Relaxed surfaces of Mn4PtRh3 (P4/mmm)

Miller indices refer to the conventional cell with roughly a = 5.6 Å, c = 3.6 Å. A slab's termination, or an adsorbate's site, needn't be the most stable one. Unless it was free, the lattice is the bulk crystal's, which may come from another functional.

A (110) slab (12 Mn, 3 Pt and 9 Rh atoms, net moment 0.1 μB), relaxed in r2SCAN with the first 8 atoms held:
24
Lattice="3.5936 0 0 0 7.8725 0 0 0 24.2055" pbc="T T F"
Rh 0 1.968 11.131
Mn 1.797 3.936 11.106
Rh 0 5.904 11.131
Mn 1.797 0 11.156
Rh 0 0 13.099
Mn 1.797 1.943 13.099
Pt 0 3.936 13.099
Mn 1.797 5.929 13.099
Mn 1.797 0 7.128
Rh 0 1.967 7.233
Mn 1.797 3.936 7.164
Rh 0 5.906 7.233
Pt 0 0 9.154
Mn 1.797 1.993 9.153
Rh 0 3.936 9.151
Mn 1.797 5.88 9.153
Mn 1.797 0 15.042
Rh 0 1.984 15.086
Mn 1.797 3.936 15.101
Rh 0 5.888 15.086
Pt 0 0 16.984
Rh 0 3.936 17.007
Mn 1.797 1.991 17.089
Mn 1.797 5.881 17.089

A (201) slab (24 Mn, 6 Pt and 18 Rh atoms), relaxed in r2SCAN:
48
Lattice="5.5667 0 0 0 9.0908 0 0 0 25.3702" pbc="T T F"
Mn 1.4 3.531 7.142
Mn 4.166 3.531 7.142
Mn 1.401 8.091 7.118
Mn 4.166 8.091 7.118
Pt 0 5.799 7.236
Rh 2.783 5.822 7.25
Rh 0 1.271 7.288
Rh 2.783 1.27 7.272
Mn 1.415 1.707 9.4
Mn 4.152 1.707 9.4
Rh 0 3.945 9.358
Rh 2.783 3.961 9.362
Mn 1.412 6.231 9.407
Mn 4.155 6.231 9.407
Pt 0 8.51 9.38
Rh 2.783 8.501 9.367
Pt 0 2.284 11.599
Rh 2.783 2.289 11.601
Mn 1.408 4.562 11.556
Mn 4.158 4.562 11.556
Rh 0 6.831 11.588
Rh 2.783 6.829 11.591
Mn 1.413 9.089 11.596
Mn 4.154 9.089 11.596
Rh 0 0.556 13.782
Rh 2.783 0.558 13.779
Mn 1.408 2.825 13.814
Mn 4.158 2.825 13.814
Pt 0 5.103 13.772
Rh 2.783 5.099 13.769
Mn 1.413 7.39 13.774
Mn 4.154 7.39 13.774
Mn 1.412 1.157 15.963
Mn 4.155 1.157 15.963
Rh 0 3.442 16.013
Rh 2.783 3.427 16.008
Mn 1.415 5.68 15.971
Mn 4.152 5.68 15.97
Pt 0 7.968 15.99
Rh 2.783 7.977 16.003
Pt 0 1.589 18.134
Rh 2.783 1.566 18.12
Rh 0 6.116 18.082
Rh 2.784 6.118 18.098
Mn 1.401 3.857 18.228
Mn 4.166 3.856 18.228
Mn 1.401 8.387 18.253
Mn 4.166 8.387 18.252

A (101) slab (40 Mn, 10 Pt and 30 Rh atoms), relaxed in r2SCAN:
80
Lattice="5.5667 0 0 0 13.2517 0 0 0 29.4356" pbc="T T F"
Rh 0 10.997 7.34
Rh 2.784 10.988 7.335
Mn 1.412 6.592 8.043
Mn 4.155 6.592 8.042
Mn 1.399 13.057 7.951
Mn 4.167 13.057 7.951
Pt 0 8.653 8.635
Pt 0 1.934 8.714
Rh 2.783 1.933 8.731
Rh 2.784 8.667 8.659
Mn 1.401 4.087 9.379
Mn 4.166 4.087 9.38
Mn 1.407 10.781 9.47
Mn 4.16 10.781 9.471
Rh 0 6.188 10.133
Rh 2.783 6.171 10.145
Rh 0 12.882 10.228
Rh 2.783 12.888 10.226
Mn 1.412 8.348 10.895
Mn 4.155 8.348 10.895
Mn 1.412 1.76 10.956
Mn 4.155 1.76 10.956
Pt 0 3.908 11.701
Rh 2.783 3.899 11.7
Pt 0 10.521 11.704
Rh 2.783 10.518 11.702
Mn 1.41 6.054 12.439
Mn 4.156 6.054 12.439
Mn 1.411 12.678 12.461
Mn 4.156 12.678 12.461
Rh 0 1.566 13.208
Rh 2.783 1.565 13.22
Rh 0 8.178 13.174
Rh 2.783 8.18 13.18
Mn 1.409 3.689 13.988
Mn 4.158 3.689 13.988
Mn 1.407 10.307 13.974
Mn 4.16 10.307 13.974
Pt 0 5.847 14.718
Rh 2.783 5.847 14.718
Pt 0 12.473 14.718
Rh 2.783 12.473 14.718
Mn 1.409 8.005 15.447
Mn 4.158 8.005 15.447
Mn 1.407 1.387 15.462
Mn 4.16 1.387 15.462
Rh 0 10.128 16.227
Rh 2.783 10.129 16.215
Rh 0 3.516 16.262
Rh 2.783 3.514 16.256
Mn 1.41 5.64 16.997
Mn 4.156 5.64 16.997
Mn 1.411 12.268 16.974
Mn 4.156 12.268 16.974
Pt 0 1.173 17.732
Rh 2.783 1.175 17.734
Pt 0 7.786 17.735
Rh 2.783 7.795 17.736
Mn 1.412 3.346 18.541
Mn 4.155 3.346 18.541
Mn 1.412 9.934 18.48
Mn 4.155 9.934 18.48
Rh 0 12.063 19.207
Rh 2.783 12.057 19.209
Rh 0 5.506 19.302
Rh 2.783 5.522 19.291
Mn 1.407 0.912 19.965
Mn 4.16 0.912 19.965
Mn 1.401 7.607 20.056
Mn 4.166 7.607 20.056
Pt 0 9.76 20.722
Rh 2.783 9.761 20.704
Pt 0 3.041 20.8
Rh 2.783 3.027 20.776
Mn 1.412 5.102 21.393
Mn 4.155 5.102 21.393
Mn 1.399 11.888 21.485
Mn 4.168 11.888 21.485
Rh 0 0.697 22.095
Rh 2.783 0.706 22.101

A (100) slab (8 Mn, 2 Pt and 6 Rh atoms), relaxed in r2SCAN with the first 8 atoms held:
16
Lattice="3.5936 0 0 0 5.5667 0 0 0 24.0642" pbc="T T F"
Mn 1.797 1.409 9.918
Mn 1.797 4.158 9.918
Pt 0 0 11.328
Rh 0 2.783 11.328
Mn 1.797 1.409 12.737
Mn 1.797 4.158 12.737
Rh 0 0 14.111
Rh 0 2.783 14.111
Mn 1.797 1.388 7.224
Mn 1.797 4.18 7.224
Rh 0 0 8.469
Rh 0 2.784 8.457
Mn 1.797 1.413 15.519
Mn 1.797 4.155 15.519
Pt 0 0 16.795
Rh 0 2.783 16.776

A (301) slab (28 Mn, 7 Pt and 21 Rh atoms), relaxed in r2SCAN with the first 20 atoms held:
56
Lattice="5.5667 0 0 0 12.1331 0 0 0 25.4535" pbc="T T F"
Rh 0 5.109 10.864
Rh 2.783 5.109 10.864
Mn 1.409 2.882 11.261
Mn 4.158 2.882 11.261
Pt 0 0.639 11.688
Rh 2.783 0.639 11.688
Mn 1.409 10.529 12.116
Mn 4.158 10.529 12.116
Rh 0 8.302 12.513
Rh 2.783 8.302 12.513
Mn 1.409 6.075 12.909
Mn 4.158 6.075 12.909
Pt 0 3.832 13.337
Rh 2.783 3.832 13.337
Mn 1.409 1.589 13.765
Mn 4.158 1.589 13.765
Rh 0 11.495 14.162
Rh 2.783 11.495 14.162
Mn 1.409 9.268 14.558
Mn 4.158 9.268 14.558
Mn 1.388 0.982 7.262
Mn 4.178 0.982 7.262
Rh 0 10.932 7.629
Rh 2.783 10.925 7.621
Mn 1.402 8.666 7.922
Mn 4.165 8.666 7.922
Pt 0 6.435 8.432
Rh 2.783 6.458 8.446
Mn 1.396 4.164 8.748
Mn 4.171 4.164 8.748
Rh 0 1.973 9.18
Rh 2.783 1.982 9.171
Mn 1.412 11.826 9.631
Mn 4.155 11.826 9.631
Pt 0 9.571 10.043
Rh 2.783 9.57 10.034
Mn 1.414 7.338 10.472
Mn 4.153 7.338 10.472
Pt 0 7.032 14.98
Rh 2.783 7.032 14.988
Mn 1.415 4.783 15.409
Mn 4.152 4.783 15.409
Rh 2.783 2.546 15.792
Rh 0 2.56 15.783
Mn 1.409 0.293 16.23
Mn 4.158 0.293 16.23
Pt 0 10.175 16.61
Rh 2.783 10.172 16.598
Mn 1.402 7.959 17.099
Mn 4.165 7.959 17.099
Rh 0 5.696 17.392
Rh 2.783 5.706 17.406
Mn 1.405 3.489 17.88
Mn 4.161 3.489 17.88
Pt 0 1.321 18.182
Rh 2.783 1.312 18.17
